Relaxed structures: P63/mmc Co(10-11) on P42/mnm MgF2(100)

5 cells of Co(10-11) on 4 of MgF2(100), with [1-543] along [01-2]; the film is strained by +1.1% and −1.8% in the plane and +0.4% along its normal. The learned potential PET-MAD placed the film on the substrate, for up to three pairs of terminations. DFT then relaxed up to 6 Å on each side of the interface, with the rest of the substrate held and the rest of the film rigid, and the same atoms of each slab alone.

The interface (Co70F64Mg32), relaxed in r2SCAN+rVV10:
166
Lattice="6.0533 4.5863 0 -6.0533 4.5863 0 0 0 44.8" pbc="T T F"
F -0.001 1.638 6.687
F -3.028 6.224 6.687
F -0.001 6.224 6.687
F 3.026 6.224 6.687
Mg -1.514 2.237 7.669
Mg 1.513 2.237 7.669
Mg -1.514 6.823 7.669
Mg 1.513 6.823 7.669
F -3.027 3.308 8.516
F 0 3.308 8.516
F 3.026 3.308 8.516
F 0 7.894 8.516
F -4.541 5.539 9.129
F -1.514 5.539 9.129
F 1.513 5.539 9.129
F 4.539 5.539 9.129
Mg -0.001 0.003 10.007
Mg -3.028 4.589 10.007
Mg -0.001 4.589 10.007
Mg 3.026 4.589 10.007
F -4.54 3.659 10.895
F -1.514 3.659 10.895
F 1.513 3.659 10.895
F 4.54 3.659 10.895
F 0 1.375 11.416
F -3.027 5.961 11.416
F 0 5.961 11.416
F 3.027 5.961 11.416
Mg -1.513 2.293 12.317
Mg 1.513 2.293 12.317
Mg -1.513 6.879 12.317
Mg 1.513 6.879 12.317
F -3.027 3.198 13.222
F 0 3.198 13.222
F 3.027 3.198 13.222
F 0 7.784 13.222
F -4.54 5.491 13.705
F -1.513 5.491 13.705
F 1.513 5.491 13.705
F 4.54 5.491 13.705
Mg 0 0 14.61
Mg -3.027 4.586 14.61
Mg 0 4.586 14.61
Mg 3.027 4.586 14.61
F -4.54 3.681 15.515
F -1.513 3.681 15.515
F 1.513 3.681 15.515
F 4.54 3.682 15.515
F 0 1.388 15.998
F -3.027 5.975 15.998
F 0 5.975 15.998
F 3.027 5.975 15.998
Mg -1.513 2.293 16.903
Mg 1.513 2.293 16.903
Mg -1.513 6.879 16.903
Mg 1.513 6.879 16.903
F -3.027 3.198 17.808
F 0 3.198 17.808
F 3.027 3.198 17.808
F 0 7.784 17.808
F -4.54 5.491 18.291
F -1.513 5.491 18.291
F 1.513 5.491 18.291
F 4.54 5.491 18.291
Mg 0 0 19.196
Mg -3.027 4.586 19.196
Mg 0 4.586 19.196
Mg 3.027 4.586 19.196
F 1.514 3.638 20.049
F -4.54 3.65 20.059
F -1.517 3.644 20.055
F 4.544 3.646 20.057
F -0.003 1.337 20.647
F -3.023 5.924 20.647
F 0.002 5.934 20.649
F 3.024 5.933 20.649
Mg -1.514 2.318 21.503
Mg 1.513 2.302 21.5
Mg -1.513 6.907 21.503
Mg 1.513 6.916 21.5
F -3.029 3.312 22.305
F 0.006 3.322 22.255
F 3.02 3.321 22.26
F 0.002 7.897 22.311
F -4.541 5.603 23.032
F -1.519 5.628 23.021
F 1.514 5.647 23.02
F 4.546 5.624 23.022
Mg 0.007 4.585 23.75
Mg -3.017 4.571 23.815
Mg 3.017 4.584 23.757
Mg -0.007 9.156 23.824
F -1.461 3.538 24.445
F 1.507 3.55 24.42
F 4.486 3.537 24.461
F -4.532 3.541 24.563
Co -0.988 3.039 26.441
Co 1.466 3.019 26.421
Co 3.904 3.044 26.448
Co -3.379 3.043 26.52
Co 0.245 7.63 26.546
Co 1.464 5.432 26.821
Co -0.966 5.46 26.819
Co 3.891 5.47 26.824
Co 0.254 0.927 26.874
Co -3.382 5.51 26.868
Co 0.25 4.028 28.341
Co 2.675 4.029 28.343
Co -4.59 4.091 28.409
Co -2.173 4.051 28.363
Co 5.095 4.059 28.37
Co -0.96 1.899 28.705
Co 1.462 1.915 28.732
Co -2.167 6.484 28.695
Co 0.257 6.496 28.666
Co 2.667 6.495 28.665
Co 0.245 0.507 30.278
Co -3.371 5.092 30.276
Co -0.948 5.086 30.26
Co 1.461 5.091 30.25
Co 3.871 5.087 30.262
Co -2.172 2.92 30.583
Co 0.25 2.93 30.589
Co 2.676 2.928 30.588
Co -0.957 7.506 30.583
Co 1.462 7.507 30.58
Co -0.959 1.501 32.164
Co 1.462 1.501 32.164
Co -2.17 6.087 32.164
Co 0.252 6.087 32.164
Co 2.673 6.087 32.164
Co -3.38 3.963 32.479
Co -0.959 3.963 32.479
Co 1.462 3.963 32.479
Co 3.884 3.963 32.479
Co 0.252 8.55 32.479
Co -2.17 2.517 34.056
Co 0.252 2.517 34.056
Co 2.673 2.517 34.056
Co -0.959 7.104 34.056
Co 1.462 7.104 34.056
Co -4.591 4.98 34.371
Co -2.17 4.98 34.371
Co 0.252 4.98 34.371
Co 2.673 4.98 34.371
Co 5.094 4.98 34.371
Co -3.38 3.534 35.947
Co -0.959 3.534 35.947
Co 1.462 3.534 35.947
Co 3.884 3.534 35.947
Co 0.252 8.12 35.947
Co 0.252 1.41 36.263
Co -3.38 5.996 36.263
Co -0.959 5.996 36.263
Co 1.462 5.996 36.263
Co 3.884 5.996 36.263
Co -4.591 4.55 37.84
Co -2.17 4.55 37.84
Co 0.252 4.55 37.84
Co 2.673 4.55 37.84
Co 5.094 4.55 37.84
Co -0.959 2.426 38.155
Co 1.462 2.426 38.155
Co -2.17 7.013 38.155
Co 0.252 7.013 38.155
Co 2.673 7.013 38.155

The strained slab of P63/mmc Co(10-11) alone (Co70), relaxed in r2SCAN+rVV10:
70
Lattice="6.0533 4.5863 0 -6.0533 4.5863 0 0 0 25.6" pbc="T T F"
Co -3.381 3.04 7.002
Co -0.96 3.04 7.002
Co 1.461 3.039 7.002
Co 3.883 3.04 7.002
Co 0.251 7.626 7.002
Co 0.251 0.83 7.259
Co -3.381 5.416 7.259
Co -0.96 5.416 7.259
Co 1.461 5.417 7.259
Co 3.883 5.417 7.259
Co -4.592 4.076 8.873
Co -2.171 4.076 8.873
Co 0.251 4.076 8.873
Co 2.672 4.076 8.873
Co 5.093 4.076 8.873
Co -0.96 1.914 9.13
Co 1.461 1.915 9.13
Co -2.171 6.501 9.13
Co 0.251 6.501 9.13
Co 2.672 6.501 9.13
Co 0.251 0.516 10.754
Co -3.381 5.102 10.754
Co -0.96 5.102 10.754
Co 1.461 5.102 10.754
Co 3.883 5.102 10.754
Co -2.171 2.933 11.05
Co 0.251 2.933 11.05
Co 2.672 2.933 11.05
Co -0.96 7.519 11.05
Co 1.461 7.519 11.05
Co -0.96 1.502 12.642
Co 1.461 1.502 12.642
Co -2.171 6.088 12.642
Co 0.251 6.088 12.642
Co 2.672 6.088 12.642
Co -3.381 3.964 12.958
Co -0.96 3.964 12.958
Co 1.461 3.964 12.958
Co 3.883 3.964 12.958
Co 0.251 8.55 12.958
Co -2.171 2.518 14.534
Co 0.251 2.518 14.534
Co 2.672 2.518 14.534
Co -0.96 7.104 14.534
Co 1.461 7.104 14.534
Co -4.592 4.981 14.85
Co -2.171 4.981 14.85
Co 0.251 4.981 14.85
Co 2.672 4.981 14.85
Co 5.093 4.981 14.85
Co -3.381 3.534 16.426
Co -0.96 3.534 16.426
Co 1.461 3.534 16.426
Co 3.883 3.534 16.426
Co 0.251 8.121 16.426
Co 0.251 1.411 16.741
Co -3.381 5.997 16.741
Co -0.96 5.997 16.741
Co 1.461 5.997 16.741
Co 3.883 5.997 16.741
Co -4.592 4.551 18.318
Co -2.171 4.551 18.318
Co 0.251 4.551 18.318
Co 2.672 4.551 18.318
Co 5.093 4.551 18.318
Co -0.96 2.427 18.634
Co 1.461 2.427 18.634
Co -2.171 7.013 18.634
Co 0.251 7.013 18.634
Co 2.672 7.013 18.634
